Relaxed structures from a DFT study of these cases:
- MoCl5 adsorbed on a full inhibitor layer of pinacolborane (bound by HBpin → BC6H12O2* + ½ H2; 2.6 per nm²) on bare Mo(110)
- the reaction MoCl5 → MoCl4* + Cl* at a full inhibitor layer of pinacolborane (bound by HBpin → BC6H12O2* + ½ H2; 2.6 per nm²) on bare Mo(110)
- the reaction [C6H12BO2]* + MoCl5 → Cl* + [C6H12BO2]MoCl4* at a full inhibitor layer of pinacolborane (bound by HBpin → BC6H12O2* + ½ H2; 2.6 per nm²) on bare Mo(110)
- MoCl5 adsorbed on a full inhibitor layer of pinacolborane (bound by HBpin → BC6H12O2* + ½ H2; 2.6 per nm²), less one molecule per cell, on bare Mo(110)

They can include metastable forms and reference structures, such as a clean host or a free molecule. Learned potentials proposed many of the starting structures, and made any amorphous part.

A slab (B3C18Cl5H36Mo89O6, net moment 0.9 μB), relaxed in r2SCAN+rVV10 with the first 44 atoms held:
157
Lattice="12.9631 0 0 -6.1003 11.8623 0 0 0 25" pbc="T T F"
Mo 6.482 0 6
Mo 9.15 0.539 6
Mo 11.819 1.078 6
Mo 1.525 1.618 6
Mo 4.194 2.157 6
Mo 6.863 2.696 6
Mo 9.532 3.235 6
Mo -0.762 3.774 6
Mo 1.906 4.314 6
Mo 4.575 4.853 6
Mo 7.244 5.392 6
Mo -3.05 5.931 6
Mo -0.381 6.47 6
Mo 2.288 7.01 6
Mo 4.957 7.549 6
Mo 7.625 8.088 6
Mo -2.669 8.627 6
Mo 0 9.166 6
Mo 2.669 9.706 6
Mo 5.338 10.245 6
Mo -4.957 10.784 6
Mo -2.288 11.323 6
Mo 0 0 8.223
Mo 2.669 0.539 8.223
Mo 5.338 1.078 8.223
Mo 8.007 1.618 8.223
Mo 10.676 2.157 8.223
Mo 0.381 2.696 8.223
Mo 3.05 3.235 8.223
Mo 5.719 3.774 8.223
Mo 8.388 4.314 8.223
Mo -1.906 4.853 8.223
Mo 0.763 5.392 8.223
Mo 3.431 5.931 8.223
Mo 6.1 6.47 8.223
Mo 8.769 7.01 8.223
Mo -1.525 7.549 8.223
Mo 1.144 8.088 8.223
Mo 3.813 8.627 8.223
Mo 6.482 9.166 8.223
Mo -3.813 9.706 8.223
Mo -1.144 10.245 8.223
Mo 1.525 10.784 8.223
Mo 4.194 11.323 8.223
Mo 1.521 1.609 10.448
Mo 9.543 3.235 10.418
Mo 1.941 4.302 10.44
Mo -3.047 5.949 10.446
Mo -0.366 6.476 10.429
Mo 2.273 7.005 10.449
Mo -2.665 8.639 10.426
Mo 9.147 0.54 10.475
Mo 11.801 1.096 10.47
Mo 4.187 2.154 10.46
Mo 6.862 2.706 10.459
Mo -0.757 3.76 10.464
Mo 4.591 4.874 10.459
Mo 7.237 5.413 10.476
Mo 4.953 7.563 10.474
Mo 7.608 8.087 10.452
Mo 0.005 9.146 10.473
Mo 2.657 9.681 10.477
Mo 5.342 10.25 10.464
Mo -4.963 10.802 10.465
Mo -2.287 11.33 10.465
Mo 0.389 11.843 10.471
Mo -3.838 9.661 12.535
Mo 5.375 1.04 12.629
Mo 8.03 1.714 12.594
Mo 0.372 2.636 12.598
Mo 3.094 3.205 12.557
Mo 8.388 4.375 12.572
Mo -1.892 4.837 12.561
Mo 0.795 5.352 12.611
Mo 3.499 5.956 12.601
Mo 8.814 7.03 12.611
Mo 3.797 8.62 12.579
Mo -1.195 10.253 12.647
Mo 4.122 11.365 12.596
Mo -6.021 11.844 12.642
Mo 2.692 0.585 12.706
Mo 5.714 3.732 12.675
Mo 6.182 6.563 12.704
Mo -1.535 7.53 12.658
Mo 6.406 9.244 12.651
Mo 1.487 10.733 12.681
Mo 10.659 2.1 12.753
Mo 1.104 8.013 12.76
B 6.872 0.572 14.346
C 3.92 4.53 14.397
B 7.014 4.893 14.359
B -2.737 10.744 14.359
H 5.634 0.916 14.544
H 8.244 4.623 14.506
H 3.241 3.679 14.633
H -1.538 10.34 14.595
C 6.901 10.639 14.607
H 4.32 11.529 14.647
C 10.15 0.756 14.654
H 3.252 5.395 14.651
H 6.323 9.664 14.68
O -3.762 9.791 14.729
O 7.819 1.559 14.809
Cl 0.909 4.001 14.758
Mo -0.57 5.999 14.806
O 1.226 11.154 14.844
O 2.918 0.153 14.89
O 6.176 3.828 14.867
Cl 10.812 4.099 14.884
O 6.502 6.14 14.891
Cl -2.583 7.352 14.93
H 11.023 1.176 15.173
H 4.135 7.227 15.234
Cl 0.98 7.889 15.22
H 6.211 11.288 15.156
H 0.535 1.308 15.319
H 3.451 9.858 15.295
C 5.002 4.425 15.483
C -4.833 10.419 15.496
C 8.912 0.908 15.555
C 5.568 5.788 15.982
C 2.123 11.427 15.982
C -4.125 11.717 15.995
H 4.255 2.539 16.135
H 7.425 8.517 16.146
C 1.065 1.028 16.232
C 4.564 6.896 16.184
C 3.067 10.273 16.233
H 9.7 2.698 16.463
H 1.638 1.89 16.576
C 4.554 3.487 16.589
C 7.783 9.439 16.609
H 5.047 7.755 16.655
C 9.212 1.777 16.763
H 3.749 6.562 16.83
H 2.563 9.473 16.772
H 3.915 10.619 16.831
H 6.599 0.573 17.026
H 0.333 0.778 17.003
H 3.696 3.906 17.119
H 7.154 4.796 17.096
H -2.567 10.62 17.051
C 6.447 5.619 17.216
Cl -0.509 5.76 17.231
H -4.324 9.196 17.235
H 6.985 9.847 17.234
H 0.573 10.676 17.234
C -3.226 11.477 17.201
C 1.171 11.586 17.164
H 8.3 2.031 17.3
H 5.357 3.292 17.299
H 3.491 0.502 17.355
H 9.884 1.246 17.442
H 7.014 6.536 17.37
H 5.837 5.437 18.102
H -3.817 11.311 18.102
H 1.717 11.715 18.098

A slab (B3C18H36Mo88O6), relaxed in r2SCAN+rVV10 with the first 44 atoms held:
151
Lattice="12.9631 0 0 -6.1003 11.8623 0 0 0 25" pbc="T T F"
Mo 6.482 0 6
Mo 9.15 0.539 6
Mo 11.819 1.078 6
Mo 1.525 1.618 6
Mo 4.194 2.157 6
Mo 6.863 2.696 6
Mo 9.532 3.235 6
Mo -0.762 3.774 6
Mo 1.906 4.314 6
Mo 4.575 4.853 6
Mo 7.244 5.392 6
Mo -3.05 5.931 6
Mo -0.381 6.47 6
Mo 2.288 7.01 6
Mo 4.957 7.549 6
Mo 7.625 8.088 6
Mo -2.669 8.627 6
Mo 0 9.166 6
Mo 2.669 9.706 6
Mo 5.338 10.245 6
Mo -4.957 10.784 6
Mo -2.288 11.323 6
Mo 0 0 8.223
Mo 2.669 0.539 8.223
Mo 5.338 1.078 8.223
Mo 8.007 1.618 8.223
Mo 10.676 2.157 8.223
Mo 0.381 2.696 8.223
Mo 3.05 3.235 8.223
Mo 5.719 3.774 8.223
Mo 8.388 4.314 8.223
Mo -1.906 4.853 8.223
Mo 0.763 5.392 8.223
Mo 3.431 5.931 8.223
Mo 6.1 6.47 8.223
Mo 8.769 7.01 8.223
Mo -1.525 7.549 8.223
Mo 1.144 8.088 8.223
Mo 3.813 8.627 8.223
Mo 6.482 9.166 8.223
Mo -3.813 9.706 8.223
Mo -1.144 10.245 8.223
Mo 1.525 10.784 8.223
Mo 4.194 11.323 8.223
Mo 4.173 2.148 10.437
Mo 6.861 2.703 10.443
Mo 9.543 3.243 10.441
Mo 2.276 7.027 10.446
Mo -2.652 8.627 10.432
Mo 0.024 9.169 10.449
Mo 9.15 0.528 10.481
Mo 11.801 1.083 10.462
Mo 1.523 1.619 10.459
Mo -0.763 3.767 10.461
Mo 1.917 4.326 10.473
Mo 4.573 4.869 10.474
Mo 7.23 5.399 10.459
Mo 9.91 5.919 10.456
Mo -0.386 6.463 10.461
Mo 4.949 7.555 10.473
Mo 7.612 8.075 10.452
Mo 2.687 9.704 10.461
Mo 5.357 10.242 10.463
Mo -4.953 10.798 10.473
Mo -2.291 11.328 10.47
Mo 0.386 11.85 10.47
Mo 5.357 1.049 12.618
Mo 8.015 1.706 12.559
Mo 0.373 2.68 12.589
Mo 3.009 3.262 12.629
Mo 5.705 3.738 12.553
Mo -1.891 4.836 12.617
Mo 0.729 5.387 12.584
Mo 8.8 7.014 12.561
Mo -1.51 7.506 12.571
Mo 1.162 8.066 12.572
Mo 3.8 8.635 12.585
Mo 6.419 9.211 12.638
Mo -3.817 9.612 12.566
Mo -1.174 10.225 12.647
Mo 2.698 0.579 12.71
Mo 10.73 2.14 12.653
Mo 8.404 4.386 12.662
Mo 3.453 5.904 12.681
Mo 6.125 6.529 12.703
Mo 1.505 10.747 12.706
Mo 4.109 11.382 12.653
Mo -6.018 11.825 12.654
B 6.87 0.608 14.34
B 6.835 4.821 14.352
B -2.69 10.694 14.358
C 10.166 0.778 14.608
H 5.651 0.963 14.557
H 8.059 4.471 14.59
C 3.511 4.635 14.613
H -1.472 10.326 14.586
C 6.971 10.559 14.606
H 10.705 1.776 14.681
H 2.992 3.627 14.668
H 6.419 9.568 14.67
O 7.84 1.598 14.772
O 5.851 3.834 14.764
O -3.675 9.713 14.79
O 2.956 0.108 14.884
O 6.373 6.089 14.888
O 1.231 11.2 14.866
H 10.874 0.166 15.178
H 0.565 1.262 15.226
H 2.774 5.236 15.163
H 3.957 7.209 15.22
H 3.639 10.08 15.224
H 6.266 11.179 15.17
C 8.935 0.958 15.508
C 4.752 4.464 15.505
C -4.769 10.365 15.514
C 5.419 5.8 15.973
C 2.166 11.482 15.964
C -4.092 11.695 15.976
C 3.099 10.31 16.148
C 1.081 1.01 16.158
H 4.081 2.563 16.195
H 9.656 2.833 16.247
C 4.482 6.968 16.151
H 7.476 8.487 16.216
H 2.527 9.424 16.433
H 1.646 1.887 16.478
H 5.043 7.851 16.464
C 4.437 3.496 16.639
C 9.262 1.901 16.659
C 7.845 9.417 16.654
H 0.335 0.782 16.924
H 3.739 6.738 16.919
H 3.823 10.529 16.938
H 6.68 0.624 17.057
H 6.99 4.79 17.084
H -2.529 10.67 17.086
H 5.316 3.271 17.243
C 6.29 5.619 17.211
C -3.213 11.512 17.209
C 1.27 11.65 17.187
H 10.025 1.462 17.306
H 8.381 2.136 17.256
H 3.65 3.898 17.282
H -4.255 9.181 17.275
H 7.056 9.844 17.279
H 0.685 10.738 17.313
H 3.479 0.554 17.353
H 6.867 6.53 17.37
H 5.681 5.434 18.096
H -3.817 11.347 18.102
H 1.859 11.816 18.09

A slab (B3C18Cl5H36Mo89O6, net moment 0.9 μB), relaxed in r2SCAN+rVV10 with the first 44 atoms held:
157
Lattice="12.9631 0 0 -6.1003 11.8623 0 0 0 25" pbc="T T F"
Mo 6.482 0 6
Mo 9.15 0.539 6
Mo 11.819 1.078 6
Mo 1.525 1.618 6
Mo 4.194 2.157 6
Mo 6.863 2.696 6
Mo 9.532 3.235 6
Mo -0.762 3.774 6
Mo 1.906 4.314 6
Mo 4.575 4.853 6
Mo 7.244 5.392 6
Mo -3.05 5.931 6
Mo -0.381 6.47 6
Mo 2.288 7.01 6
Mo 4.957 7.549 6
Mo 7.625 8.088 6
Mo -2.669 8.627 6
Mo 0 9.166 6
Mo 2.669 9.706 6
Mo 5.338 10.245 6
Mo -4.957 10.784 6
Mo -2.288 11.323 6
Mo 0 0 8.223
Mo 2.669 0.539 8.223
Mo 5.338 1.078 8.223
Mo 8.007 1.618 8.223
Mo 10.676 2.157 8.223
Mo 0.381 2.696 8.223
Mo 3.05 3.235 8.223
Mo 5.719 3.774 8.223
Mo 8.388 4.314 8.223
Mo -1.906 4.853 8.223
Mo 0.763 5.392 8.223
Mo 3.431 5.931 8.223
Mo 6.1 6.47 8.223
Mo 8.769 7.01 8.223
Mo -1.525 7.549 8.223
Mo 1.144 8.088 8.223
Mo 3.813 8.627 8.223
Mo 6.482 9.166 8.223
Mo -3.813 9.706 8.223
Mo -1.144 10.245 8.223
Mo 1.525 10.784 8.223
Mo 4.194 11.323 8.223
Mo 4.188 2.144 10.446
Mo 6.865 2.696 10.445
Mo 9.549 3.243 10.425
Mo 1.946 4.299 10.45
Mo -0.374 6.472 10.435
Mo 2.263 7.006 10.445
Mo -2.66 8.643 10.425
Mo 9.147 0.532 10.468
Mo 11.8 1.097 10.458
Mo 1.524 1.62 10.457
Mo -0.757 3.771 10.465
Mo 4.588 4.873 10.466
Mo 7.241 5.409 10.451
Mo -3.036 5.95 10.461
Mo 4.943 7.558 10.47
Mo 7.613 8.085 10.456
Mo -0.001 9.145 10.477
Mo 2.655 9.682 10.475
Mo 5.34 10.245 10.467
Mo -4.964 10.807 10.467
Mo -2.291 11.333 10.464
Mo 0.393 11.838 10.469
Mo -3.838 9.657 12.54
Mo 5.377 1.044 12.619
Mo 8.03 1.708 12.584
Mo 0.333 2.628 12.594
Mo 3.094 3.251 12.599
Mo 5.732 3.733 12.576
Mo 8.387 4.37 12.589
Mo -1.919 4.867 12.633
Mo 0.782 5.35 12.62
Mo 8.774 7.042 12.561
Mo 3.798 8.61 12.575
Mo 6.406 9.237 12.644
Mo -1.189 10.272 12.635
Mo 4.124 11.362 12.599
Mo -6.026 11.836 12.646
Mo 2.69 0.605 12.693
Mo 10.676 2.104 12.688
Mo 3.521 5.905 12.653
Mo 6.15 6.535 12.692
Mo -1.542 7.547 12.708
Mo 1.112 8.002 12.744
Mo 1.492 10.739 12.686
B 6.873 0.586 14.347
B 6.93 4.856 14.336
B -2.729 10.777 14.342
H 5.637 0.924 14.543
H 8.138 4.499 14.526
C 10.149 0.825 14.613
H 3.265 3.679 14.633
C 3.703 4.714 14.593
H -1.522 10.415 14.578
C 6.918 10.613 14.615
Cl 0.83 3.857 14.72
H 6.352 9.631 14.683
O -3.731 9.793 14.716
H 4.385 11.623 14.668
O 7.806 1.596 14.79
O 5.98 3.871 14.797
O 2.901 0.171 14.883
Mo -0.352 6.073 14.852
O 6.497 6.14 14.852
O 1.253 11.183 14.855
Cl -2.179 4.474 15.038
H 11.007 1.336 15.079
H 2.93 5.274 15.137
Cl -2.074 7.675 15.114
H 4.137 7.286 15.236
Cl 1.255 7.928 15.18
H 6.225 11.252 15.174
H 3.516 9.937 15.312
H 0.5 1.265 15.369
C 8.921 0.972 15.527
C 4.899 4.541 15.525
C -4.807 10.399 15.496
C 5.577 5.866 15.98
C 2.159 11.49 15.981
C -4.116 11.702 16
H 7.482 8.482 16.132
C 4.637 7.027 16.173
C 3.131 10.362 16.244
C 1.051 0.988 16.269
H 4.158 2.676 16.252
H 9.699 2.79 16.37
H 5.183 7.902 16.529
H 1.604 1.861 16.618
C 7.846 9.398 16.601
C 9.228 1.872 16.709
C 4.529 3.614 16.674
H 2.654 9.563 16.808
H 3.977 10.742 16.825
H 3.867 6.774 16.906
H 6.633 0.63 17.027
H 0.337 0.706 17.047
H -2.517 10.623 17.011
H 7.162 4.835 17.054
C 6.486 5.682 17.187
Cl -0.006 5.759 17.244
H -4.237 9.147 17.192
C -3.191 11.464 17.187
C 1.219 11.655 17.171
H 3.509 0.499 17.343
H 8.323 2.127 17.258
H 5.385 3.387 17.309
H 3.734 4.057 17.279
H 7.09 6.58 17.319
H 7.066 9.787 17.261
H 0.636 10.737 17.265
H 9.923 1.37 17.388
H 5.898 5.526 18.092
H -3.763 11.27 18.094
H 1.775 11.81 18.095
